Relaxed structures: Fm-3m Rh(111) on Fd-3m SrPd2(111)

4 cells of Rh(111) on 1 of SrPd2(111), with [1-10] along [10-1]; the film is strained by +3.2% and +3.2% in the plane and −1.6% along its normal. The learned potential PET-MAD placed the film on the substrate, for up to three pairs of terminations. DFT then relaxed up to 6 Å on each side of the interface, with the rest of the substrate held and the rest of the film rigid, and the same atoms of each slab alone.

The interface (12 Pd, 24 Rh and 6 Sr atoms), relaxed in r2SCAN+rVV10:
42
Lattice="5.5391 0 0 -2.7696 4.797 0 0 0 40.32" pbc="T T F"
Sr 0.002 3.2 7.406
Pd 1.374 0.793 9.02
Pd 4.165 0.796 9.018
Pd 2.769 3.214 9.018
Sr -0.001 3.199 10.745
Pd 2.771 1.6 11.264
Sr 2.766 4.796 11.833
Pd 2.77 0 13.518
Pd -1.385 2.398 13.518
Pd 1.385 2.398 13.518
Sr -2.767 4.794 15.24
Pd 0.002 3.194 15.738
Sr 2.774 1.593 16.373
Pd 0.004 1.605 17.983
Pd -1.373 3.986 17.986
Pd 1.377 3.984 17.982
Sr 2.77 1.591 19.78
Pd 2.765 4.791 20.157
Rh 1.359 0.769 22.341
Rh 4.18 0.771 22.342
Rh 0.004 3.182 22.284
Rh 2.771 3.217 22.341
Rh -1.363 2.384 24.416
Rh 1.389 2.382 24.41
Rh 0.011 4.763 24.416
Rh -2.756 4.775 24.496
Rh 0.011 1.582 26.578
Rh 2.78 1.578 26.55
Rh -1.371 3.975 26.58
Rh 1.392 3.974 26.578
Rh 1.398 0.779 28.738
Rh 4.167 0.779 28.738
Rh 0.013 3.177 28.738
Rh 2.783 3.177 28.738
Rh 1.393 2.373 30.871
Rh 4.163 2.373 30.871
Rh 0.008 4.772 30.871
Rh 2.778 4.772 30.871
Rh 0.012 1.574 32.955
Rh 2.781 1.574 32.955
Rh -1.373 3.972 32.955
Rh 1.397 3.972 32.955

The slab of Fd-3m SrPd2(111) alone (12 Pd and 6 Sr atoms), relaxed in r2SCAN+rVV10:
18
Lattice="5.5391 0 0 -2.7696 4.797 0 0 0 25.92" pbc="T T F"
Sr 0.002 3.2 6.609
Pd 1.374 0.793 8.223
Pd 4.165 0.796 8.221
Pd 2.769 3.214 8.221
Sr -0.001 3.199 9.949
Pd 2.771 1.6 10.467
Sr 2.766 4.796 11.037
Pd 2.77 0 12.721
Pd -1.385 2.398 12.721
Pd 1.385 2.398 12.721
Sr -2.769 4.796 14.44
Pd 0.004 3.196 14.956
Sr 2.773 1.595 15.579
Pd 0.003 1.611 17.199
Pd -1.372 3.99 17.2
Pd 1.376 3.987 17.199
Sr 2.77 1.6 19.092
Pd 5.538 0.001 19.342

The strained slab of Fm-3m Rh(111) alone (24 Rh atoms), relaxed in r2SCAN+rVV10:
24
Lattice="5.5391 0 0 -2.7696 4.797 0 0 0 24" pbc="T T F"
Rh 1.398 0.773 6.698
Rh 4.168 0.773 6.698
Rh 0.014 3.172 6.698
Rh 2.783 3.172 6.698
Rh 1.395 2.373 8.784
Rh 4.165 2.373 8.784
Rh 0.011 4.771 8.784
Rh 2.78 4.771 8.784
Rh 0.011 1.575 10.914
Rh 2.78 1.575 10.914
Rh -1.374 3.974 10.914
Rh 1.396 3.974 10.914
Rh 1.398 0.776 13.085
Rh 4.167 0.776 13.085
Rh 0.013 3.175 13.085
Rh 2.783 3.175 13.085
Rh 1.393 2.371 15.217
Rh 4.163 2.371 15.217
Rh 0.009 4.769 15.217
Rh 2.778 4.769 15.217
Rh 0.012 1.571 17.302
Rh 2.782 1.571 17.302
Rh -1.373 3.97 17.302
Rh 1.397 3.97 17.302

The interface (12 Pd, 24 Rh and 6 Sr atoms), relaxed in r2SCAN+rVV10:
42
Lattice="5.5391 0 0 -2.7696 4.797 0 0 0 40.32" pbc="T T F"
Pd 0.001 0.004 7.228
Sr -0.002 3.192 7.466
Pd 1.393 0.801 9.372
Pd 4.148 0.802 9.372
Pd 2.77 3.19 9.37
Sr -0.002 3.196 10.974
Pd 2.77 1.599 11.591
Sr 2.767 4.794 12.124
Pd 2.77 0 13.82
Pd -1.385 2.398 13.82
Pd 1.385 2.398 13.82
Sr 2.768 4.795 15.516
Pd -0.005 3.197 16.037
Sr 2.767 1.595 16.636
Pd 0.001 1.582 18.255
Pd -1.392 3.988 18.272
Pd 1.391 3.987 18.258
Sr 2.776 1.565 20.03
Rh 2.744 4.724 22.494
Rh 1.331 2.341 22.571
Rh 4.167 2.34 22.579
Rh -0.02 4.687 22.572
Rh 1.346 0.725 24.639
Rh 4.131 0.723 24.643
Rh 2.737 3.137 24.64
Rh -0.029 3.128 24.712
Rh -0.032 1.523 26.793
Rh 2.738 1.528 26.78
Rh -1.421 3.93 26.793
Rh 1.358 3.93 26.794
Rh 1.355 2.328 28.958
Rh 4.125 2.328 28.958
Rh -0.03 4.726 28.958
Rh 2.74 4.726 28.958
Rh 1.357 0.723 31.09
Rh 4.126 0.723 31.09
Rh -0.028 3.121 31.09
Rh 2.741 3.121 31.09
Rh -0.026 1.525 33.175
Rh 2.743 1.525 33.175
Rh -1.411 3.924 33.175
Rh 1.358 3.924 33.175

The slab of Fd-3m SrPd2(111) alone (12 Pd and 6 Sr atoms), relaxed in r2SCAN+rVV10:
18
Lattice="5.5391 0 0 -2.7696 4.797 0 0 0 25.92" pbc="T T F"
Pd 0.001 0.004 6.61
Sr -0.002 3.192 6.849
Pd 1.393 0.801 8.754
Pd 4.148 0.802 8.754
Pd 2.77 3.19 8.752
Sr -0.002 3.196 10.356
Pd 2.77 1.599 10.973
Sr 2.767 4.794 11.506
Pd 2.77 0 13.202
Pd -1.385 2.398 13.202
Pd 1.385 2.398 13.202
Sr -2.769 4.796 14.889
Pd 0.002 3.197 15.463
Sr 2.772 1.596 15.972
Pd 0.005 1.59 17.704
Pd -1.387 3.999 17.71
Pd 1.395 3.998 17.703
Sr 2.773 1.602 19.333
